Relaxed surfaces of SbBeLi (R3m)

Miller indices refer to the conventional cell with roughly a = 4.1 Å, c = 40.5 Å. A slab's termination, or an adsorbate's site, needn't be the most stable one. Unless it was free, the lattice is the bulk crystal's, which may come from another functional.

A (0001) slab (4 Be, 4 Li and 4 Sb atoms), relaxed in r2SCAN+rVV10 with the first 4 atoms held:
12
Lattice="4.1479 0 0 -2.0739 3.5922 0 0 0 26.8166" pbc="T T F"
Sb 0 2.395 12.108
Be 0 0 12.963
Li 2.074 1.197 13.805
Sb 0 0 15.498
Li 0 0 7.439
Sb 2.074 1.197 8.712
Be 0 2.395 9.528
Li 0 0 10.47
Be 2.074 1.197 16.33
Li 0 2.395 17.324
Sb 2.074 1.197 18.991
Be 0 0 19.152

A (11-20) slab (20 Be, 20 Li and 20 Sb atoms), relaxed in r2SCAN+rVV10:
60
Lattice="7.1843 0 0 2.3948 13.5242 0 0 0 22.5757" pbc="T T F"
Sb 4.814 3.364 7.005
Li 7.151 5.021 7.045
Sb 2.403 6.724 7.016
Li 4.725 8.352 6.978
Li 2.361 1.702 7.132
Sb 7.142 10.051 7.062
Li 4.832 11.829 7.069
Sb 2.399 13.447 7.056
Be 5.028 0.969 7.329
Be 2.634 4.358 7.405
Be 2.122 11.057 7.377
Be 7.421 7.688 7.471
Sb 3.605 10.114 9.148
Sb 5.964 13.494 9.14
Be 1.164 0.727 9.161
Sb 1.163 3.33 9.165
Be 5.941 4.176 9.188
Sb 5.931 6.709 9.18
Be 3.516 7.563 9.185
Be 6.009 10.88 9.156
Li 8.434 8.8 9.342
Li 8.308 12.113 9.319
Li 6.048 1.73 9.36
Li 3.649 5.111 9.39
Be 4.768 0.754 11.288
Li 2.347 1.645 11.288
Sb 4.758 3.324 11.288
Be 2.348 4.191 11.288
Li 7.121 5.031 11.288
Sb 2.341 6.752 11.288
Be 7.152 7.587 11.288
Li 4.718 8.488 11.288
Sb 7.123 10.158 11.288
Be 2.367 10.904 11.288
Li 4.807 11.871 11.288
Sb 2.419 13.493 11.288
Li 6.048 1.73 13.215
Li 3.649 5.111 13.185
Li 8.434 8.8 13.234
Li 8.308 12.113 13.257
Be 1.164 0.727 13.415
Sb 1.163 3.33 13.411
Be 5.941 4.176 13.387
Sb 5.931 6.709 13.396
Be 3.516 7.563 13.39
Sb 3.605 10.114 13.428
Be 6.009 10.88 13.42
Sb 5.964 13.494 13.436
Be 7.421 7.688 15.105
Be 5.028 0.969 15.247
Be 2.634 4.358 15.171
Be 2.122 11.057 15.198
Li 2.361 1.702 15.443
Li 7.151 5.021 15.53
Sb 7.142 10.051 15.514
Li 4.832 11.829 15.507
Sb 2.399 13.447 15.52
Sb 4.814 3.364 15.571
Sb 2.403 6.724 15.56
Li 4.725 8.352 15.597

A (0001) slab (4 Be, 4 Li and 4 Sb atoms), relaxed in r2SCAN+rVV10 with the first 4 atoms held:
12
Lattice="4.1479 0 0 -2.0739 3.5922 0 0 0 26.9026" pbc="T T F"
Sb 0 0 12.195
Be 2.074 1.197 13.031
Li 0 2.395 13.97
Sb 2.074 1.197 15.591
Li 0 0 7.285
Sb 0 2.395 8.768
Be 0 0 9.683
Li 2.074 1.197 10.488
Be 0 0 16.359
Li 0 2.395 17.424
Sb 0 0 19.06
Be 2.074 1.197 19.233

A (01-15) slab (16 Be, 16 Li and 16 Sb atoms), relaxed in r2SCAN+rVV10 with the first 17 atoms held:
48
Lattice="4.1479 0 0 2.0739 14.7901 0 0 0 27.2967" pbc="T T F"
Sb 2.074 8.974 11.351
Sb 4.148 12.537 11.618
Li 4.148 7.025 11.797
Sb 4.148 1.332 11.896
Sb 2.074 4.922 12.176
Li 4.148 10.045 13.135
Li 2.074 13.604 13.4
Be 4.148 5.152 13.587
Li 2.074 2.47 13.709
Be 2.074 8.736 13.865
Be 4.148 12.349 14.154
Be 4.148 1.127 14.424
Sb 4.148 7.52 14.636
Sb 2.074 11.083 14.903
Li 2.074 5.571 15.082
Sb 4.148 14.668 15.181
Sb 4.148 3.468 15.461
Li 2.074 5.32 7.513
Be 2.074 11.675 7.646
Be 2.074 0.376 7.872
Sb 4.148 10.456 7.989
Be 4.148 3.915 8.317
Li 2.074 8.598 8.307
Sb 2.074 14.008 8.262
Sb 2.074 2.704 8.506
Sb 4.148 6.282 8.897
Li 2.074 11.478 9.987
Li 2.074 0.219 10.252
Be 2.074 6.624 10.254
Be 4.148 10.16 10.503
Li 4.148 4.001 10.705
Be 2.074 13.795 10.864
Be 2.074 2.583 11.141
Li 2.074 8.524 16.427
Li 4.148 12.176 16.704
Li 4.148 1.002 16.797
Be 2.074 3.683 16.905
Be 4.148 7.228 17.117
Be 2.074 10.849 17.394
Be 4.148 14.435 17.752
Sb 2.074 6.038 18.002
Sb 4.148 9.623 18.225
Li 4.148 4.022 18.459
Sb 2.074 13.18 18.553
Sb 2.074 1.955 18.877
Be 4.148 0.7 19.173
Li 4.148 7.185 19.551
Li 2.074 10.689 19.848

A (0 1 -1 14) slab (40 Be, 40 Li and 40 Sb atoms), relaxed in r2SCAN+rVV10 with the first 42 atoms held:
120
Lattice="8.2957 0 0 0 21.5387 0 0 0 25.5576" pbc="T T F"
Li 2.074 9.912 10.84
Li 6.222 9.912 10.84
Be 0 8.451 10.937
Be 4.148 8.451 10.937
Li 0 20.742 10.916
Li 4.148 20.742 10.916
Sb 2.074 6.983 11.023
Sb 6.222 6.983 11.023
Li 2.074 4.074 11.232
Li 6.222 4.074 11.232
Be 0 2.576 11.282
Be 4.148 2.576 11.282
Sb 2.074 1.141 11.411
Sb 6.222 1.141 11.411
Be 0 18.258 11.651
Be 4.148 18.258 11.651
Sb 0 15.904 12.546
Sb 4.148 15.904 12.546
Be 2.074 11.5 12.809
Be 6.222 11.5 12.809
Li 0 13.022 12.788
Li 4.148 13.022 12.788
Sb 0 10.043 12.91
Sb 4.148 10.043 12.91
Li 0 7.116 13.096
Li 4.148 7.116 13.096
Be 2.074 5.655 13.192
Be 6.222 5.655 13.192
Li 2.074 17.946 13.171
Li 6.222 17.946 13.171
Sb 0 4.187 13.279
Sb 4.148 4.187 13.279
Li 0 1.278 13.487
Li 4.148 1.278 13.487
Be 2.074 21.319 13.537
Be 6.222 21.319 13.537
Sb 0 19.884 13.667
Sb 4.148 19.884 13.667
Be 2.074 15.463 13.907
Be 6.222 15.463 13.907
Sb 2.074 13.108 14.802
Sb 6.222 13.108 14.802
Li 2.467 1.728 7.765
Li 5.81 1.734 7.755
Sb 8.295 21.319 7.763
Sb 4.146 21.157 7.904
Sb 4.146 15.576 8.286
Sb 8.293 15.584 8.281
Li 4.146 18.506 8.306
Li 0.002 12.78 8.443
Li 4.146 12.775 8.446
Li 8.294 18.597 8.407
Be 2.068 16.776 8.616
Be 6.224 16.777 8.617
Sb 0 9.766 8.654
Sb 4.148 9.754 8.652
Li 0.006 7.014 8.834
Li 4.141 6.964 8.817
Be 2.077 11.022 8.879
Be 6.218 11.021 8.879
Sb 4.145 3.958 8.962
Sb 8.295 3.942 9.068
Be 2.089 20.996 9.235
Be 6.207 21.001 9.235
Be 2.1 5.204 9.268
Be 6.192 5.198 9.266
Be 8.279 1.425 9.375
Sb 2.066 18.656 10.31
Sb 6.227 18.656 10.31
Be 0 14.317 10.512
Be 4.147 14.317 10.513
Sb 2.073 12.86 10.568
Sb 6.222 12.858 10.572
Li 6.226 15.745 10.75
Li 2.071 15.747 10.751
Li 6.215 10.426 15
Be 0.005 8.762 15.072
Be 4.14 8.759 15.075
Li 2.075 4.157 15.171
Li 6.221 4.186 15.223
Sb 2.074 7.25 15.163
Sb 6.218 7.298 15.226
Li 2.078 10.281 15.159
Be 4.15 2.853 15.489
Be 8.294 2.85 15.478
Li 4.147 15.148 15.493
Li 0.001 15.152 15.489
Sb 2.075 1.396 15.615
Sb 6.22 1.399 15.614
Li 2.069 19.932 15.604
Li 6.227 19.93 15.604
Be -0.001 18.543 15.821
Be 4.148 18.551 15.834
Sb 2.076 17.144 15.939
Sb 6.22 17.137 15.944
Be 4.155 12.647 16.181
Be 8.291 12.654 16.177
Be 2.074 5.575 17.043
Be 6.22 5.603 17.118
Be 6.226 9.361 17.142
Sb 0.067 10.234 17.132
Sb 4.083 10.225 17.144
Li 0.062 7.3 17.204
Li 4.085 7.3 17.214
Sb 0.001 4.417 17.521
Sb 4.145 4.423 17.538
Be 2.075 15.252 17.525
Be 6.22 15.251 17.542
Be 2.075 21.285 17.499
Be 6.221 21.285 17.498
Li -0.001 1.547 17.735
Li 4.148 1.551 17.745
Li 6.223 12.158 17.859
Sb 0 20.105 17.913
Sb 4.148 20.104 17.92
Li 2.076 12.189 18.096
Li 0.004 17.216 18.104
Li 4.145 17.212 18.11
Sb 0.001 14.254 18.261
Sb 4.147 14.251 18.263
